Relaxed structures: Fm-3m Pd(100) on P4/mmm Sr2Nb5O9(001)

9 cells of Pd(100) on 4 of Sr2Nb5O9(001), with [01-1] along [100]; the film is strained by +0.1% and +0.1% in the plane and −0.1% along its normal. The learned potential PET-MAD placed the film on the substrate, for up to three pairs of terminations. DFT then relaxed up to 6 Å on each side of the interface, with the rest of the substrate held and the rest of the film rigid, and the same atoms of each slab alone.

The interface (Nb20O36Pd54Sr8), relaxed in r2SCAN+rVV10:
118
Lattice="8.28 0 0 0 8.28 0 0 0 35.84" pbc="T T F"
O 2.045 2.054 6.797
O 6.185 2.054 6.797
O 2.045 6.194 6.797
O 6.185 6.194 6.797
Sr 0.017 0.004 7.134
Sr 4.157 0.004 7.134
Sr 0.017 4.144 7.134
Sr 4.157 4.144 7.134
Nb 2.071 2.069 8.746
O 4.137 2.071 8.744
Nb 6.211 2.069 8.746
O 8.277 2.071 8.744
O 2.075 4.136 8.744
O 6.215 4.136 8.744
Nb 2.071 6.209 8.746
O 4.137 6.211 8.744
Nb 6.211 6.209 8.746
O 8.277 6.211 8.744
O 2.075 8.276 8.744
O 6.215 8.276 8.744
O 2.061 2.063 10.7
O 6.201 2.063 10.7
O 2.061 6.204 10.7
O 6.201 6.204 10.7
Sr 0.005 0.003 10.929
Sr 4.145 0.003 10.929
Sr 0.005 4.143 10.929
Sr 4.145 4.143 10.929
O 4.143 2.068 12.61
O 8.272 2.069 12.61
O 2.069 4.143 12.61
O 6.209 4.142 12.629
O 4.142 6.209 12.63
O 8.274 6.208 12.629
O 2.069 8.272 12.61
O 6.209 8.274 12.629
Nb 2.067 2.068 12.825
Nb 6.207 2.068 12.84
Nb 2.067 6.208 12.84
Nb 6.208 6.208 12.83
Nb 2.068 0.009 14.781
Nb 0.009 2.068 14.781
Nb 4.128 2.068 14.781
Nb 2.068 4.128 14.781
O 4.139 4.139 14.805
O 8.277 4.139 14.804
Nb 6.208 4.158 14.815
Nb 4.158 6.208 14.816
Nb 8.259 6.208 14.816
O 4.139 8.277 14.804
Nb 6.208 8.258 14.816
O 8.277 8.277 14.805
O 6.209 0.038 16.813
O 4.146 2.069 16.795
O 8.271 2.068 16.795
O 2.069 4.145 16.795
O 6.208 4.098 16.812
O 0.038 6.208 16.813
O 4.098 6.207 16.813
O 2.068 8.27 16.795
Nb 2.068 2.067 17.057
Nb 6.208 2.068 17.305
Nb 2.068 6.207 17.305
Nb 6.208 6.206 17.433
Pd 4.861 2.06 19.432
Pd 7.557 2.06 19.432
Pd 2.069 4.853 19.43
Pd 4.863 4.854 19.369
Pd 7.555 4.854 19.369
Pd 2.069 7.55 19.433
Pd 4.862 7.547 19.371
Pd 7.555 7.547 19.371
Pd 2.069 2.06 19.469
Pd 0.682 0.673 21.387
Pd 3.456 0.674 21.387
Pd 6.209 0.666 21.395
Pd 0.682 3.447 21.385
Pd 3.456 3.447 21.386
Pd 6.209 3.454 21.394
Pd 0.675 6.199 21.394
Pd 3.463 6.2 21.394
Pd 6.209 6.2 21.4
Pd 2.069 2.06 23.345
Pd 4.831 2.06 23.344
Pd 7.587 2.06 23.344
Pd 2.069 4.821 23.344
Pd 4.83 4.821 23.346
Pd 7.588 4.821 23.346
Pd 2.069 7.578 23.344
Pd 4.83 7.579 23.346
Pd 7.588 7.579 23.346
Pd 0.689 0.679 25.276
Pd 3.449 0.679 25.276
Pd 6.209 0.679 25.276
Pd 0.689 3.439 25.276
Pd 3.449 3.439 25.276
Pd 6.209 3.439 25.276
Pd 0.689 6.2 25.276
Pd 3.449 6.2 25.276
Pd 6.209 6.2 25.276
Pd 2.069 2.059 27.203
Pd 4.829 2.059 27.203
Pd 7.589 2.059 27.203
Pd 2.069 4.819 27.203
Pd 4.829 4.819 27.203
Pd 7.589 4.819 27.203
Pd 2.069 7.579 27.203
Pd 4.829 7.579 27.203
Pd 7.589 7.579 27.203
Pd 0.69 0.679 29.117
Pd 3.45 0.679 29.117
Pd 6.21 0.679 29.117
Pd 0.69 3.439 29.117
Pd 3.45 3.439 29.117
Pd 6.21 3.439 29.117
Pd 0.69 6.199 29.117
Pd 3.45 6.199 29.117
Pd 6.21 6.199 29.117

The strained slab of Fm-3m Pd(100) alone (Pd54), relaxed in r2SCAN+rVV10:
54
Lattice="8.28 0 0 0 8.28 0 0 0 23.04" pbc="T T F"
Pd 2.076 2.052 6.718
Pd 4.839 2.053 6.716
Pd 7.597 2.054 6.716
Pd 2.079 4.815 6.716
Pd 4.837 4.814 6.716
Pd 7.595 4.817 6.717
Pd 2.072 7.571 6.718
Pd 4.832 7.574 6.717
Pd 7.595 7.578 6.717
Pd 0.693 0.672 8.632
Pd 3.452 0.67 8.631
Pd 6.213 0.673 8.633
Pd 0.696 3.432 8.629
Pd 3.456 3.43 8.631
Pd 6.215 3.433 8.631
Pd 0.692 6.191 8.632
Pd 3.452 6.189 8.634
Pd 6.213 6.194 8.631
Pd 2.073 2.049 10.557
Pd 4.833 2.051 10.558
Pd 7.594 2.053 10.558
Pd 2.072 4.809 10.558
Pd 4.833 4.811 10.557
Pd 7.593 4.812 10.557
Pd 2.071 7.57 10.558
Pd 4.83 7.572 10.557
Pd 7.59 7.572 10.559
Pd 0.691 0.671 12.483
Pd 3.451 0.671 12.483
Pd 6.211 0.671 12.483
Pd 0.691 3.431 12.483
Pd 3.451 3.431 12.483
Pd 6.211 3.431 12.483
Pd 0.691 6.191 12.483
Pd 3.451 6.191 12.483
Pd 6.211 6.191 12.483
Pd 2.071 2.05 14.41
Pd 4.831 2.05 14.41
Pd 7.591 2.05 14.41
Pd 2.071 4.81 14.41
Pd 4.831 4.81 14.41
Pd 7.591 4.81 14.41
Pd 2.071 7.57 14.41
Pd 4.831 7.57 14.41
Pd 7.591 7.57 14.41
Pd 0.692 0.67 16.324
Pd 3.452 0.67 16.324
Pd 6.212 0.67 16.324
Pd 0.692 3.43 16.324
Pd 3.452 3.43 16.324
Pd 6.212 3.43 16.324
Pd 0.692 6.19 16.324
Pd 3.452 6.19 16.324
Pd 6.212 6.19 16.324

The interface (Nb20O36Pd54Sr8), relaxed in r2SCAN+rVV10:
118
Lattice="8.28 0 0 0 8.28 0 0 0 35.84" pbc="T T F"
O 2.065 0.002 6.876
O 6.205 0.002 6.876
O 0.001 2.073 6.878
O 4.141 2.073 6.878
O 2.065 4.143 6.876
O 6.205 4.143 6.876
O 0.001 6.213 6.878
O 4.141 6.213 6.878
Nb 2.075 2.077 6.997
Nb 6.215 2.077 6.997
Nb 2.075 6.217 6.997
Nb 6.215 6.217 6.997
Nb 0.001 2.069 8.935
Nb 4.141 2.069 8.935
Nb 2.073 4.134 8.936
Nb 6.213 4.134 8.936
Nb 0.001 6.209 8.935
Nb 4.141 6.209 8.935
Nb 2.073 8.274 8.936
Nb 6.213 8.274 8.936
O 0.001 4.139 9.059
O 4.141 4.139 9.059
O 0.001 8.279 9.059
O 4.141 8.279 9.059
Nb 2.072 2.071 10.976
Nb 6.212 2.071 10.976
Nb 2.072 6.21 10.976
Nb 6.212 6.21 10.976
O 2.07 0 11.126
O 6.21 0 11.126
O 0 2.07 11.126
O 4.14 2.07 11.126
O 2.07 4.14 11.126
O 6.21 4.14 11.126
O 0 6.21 11.126
O 4.14 6.21 11.126
Sr 0 0.005 12.948
Sr 4.144 0.006 12.993
O 1.955 1.986 13.028
O 6.328 1.969 13.028
Sr 0.002 4.141 12.998
Sr 4.138 4.158 13.013
O 2.027 6.298 13.026
O 6.255 6.313 13.027
O 4.141 2.065 14.739
O 2.061 4.148 14.792
O 6.22 4.147 14.766
O 4.14 6.239 14.87
Nb 2.077 2.1 15.011
Nb 6.201 2.101 15.011
O -0.001 6.232 15.021
Nb 2.076 6.221 15.016
Nb 6.201 6.221 15.016
O 2.066 0.012 15.089
O 6.211 0.011 15.113
O 0 2.095 15.136
Sr 4.133 4.187 16.791
Sr 0.009 8.257 16.808
Sr 4.133 0.133 16.855
O 2.358 2.261 16.865
O 5.931 2.295 16.863
Sr 8.261 4.194 16.859
O 2.167 5.991 16.881
O 6.117 5.954 16.876
Pd 2.677 2.736 19.126
Pd 5.589 2.734 19.127
Pd 2.685 5.638 19.113
Pd 5.579 5.64 19.118
Pd 2.717 0.044 19.443
Pd 5.55 0.043 19.44
Pd 8.274 2.768 19.439
Pd 8.273 5.599 19.455
Pd 8.273 0.048 19.557
Pd 4.133 4.186 21.029
Pd 4.134 6.874 21.244
Pd 4.134 1.491 21.252
Pd 1.442 4.181 21.251
Pd 6.824 4.181 21.253
Pd 1.406 1.458 21.362
Pd 6.86 1.458 21.362
Pd 1.408 6.912 21.361
Pd 6.859 6.913 21.362
Pd 2.778 0.043 23.227
Pd 5.489 0.044 23.228
Pd 2.779 2.83 23.226
Pd 5.487 2.83 23.226
Pd 8.273 2.828 23.23
Pd 2.779 5.539 23.225
Pd 5.487 5.539 23.225
Pd 8.273 5.54 23.226
Pd 8.273 0.045 23.254
Pd 1.373 1.424 25.159
Pd 4.133 1.424 25.159
Pd 6.893 1.424 25.159
Pd 1.373 4.184 25.159
Pd 4.133 4.184 25.159
Pd 6.893 4.184 25.159
Pd 1.373 6.944 25.159
Pd 4.133 6.944 25.159
Pd 6.893 6.944 25.159
Pd 2.753 0.043 27.086
Pd 5.513 0.043 27.086
Pd 8.273 0.043 27.086
Pd 2.753 2.804 27.086
Pd 5.513 2.804 27.086
Pd 8.273 2.804 27.086
Pd 2.753 5.564 27.086
Pd 5.513 5.564 27.086
Pd 8.273 5.564 27.086
Pd 1.374 1.424 29
Pd 4.134 1.424 29
Pd 6.894 1.424 29
Pd 1.374 4.184 29
Pd 4.134 4.184 29
Pd 6.894 4.184 29
Pd 1.374 6.944 29
Pd 4.134 6.944 29
Pd 6.894 6.944 29
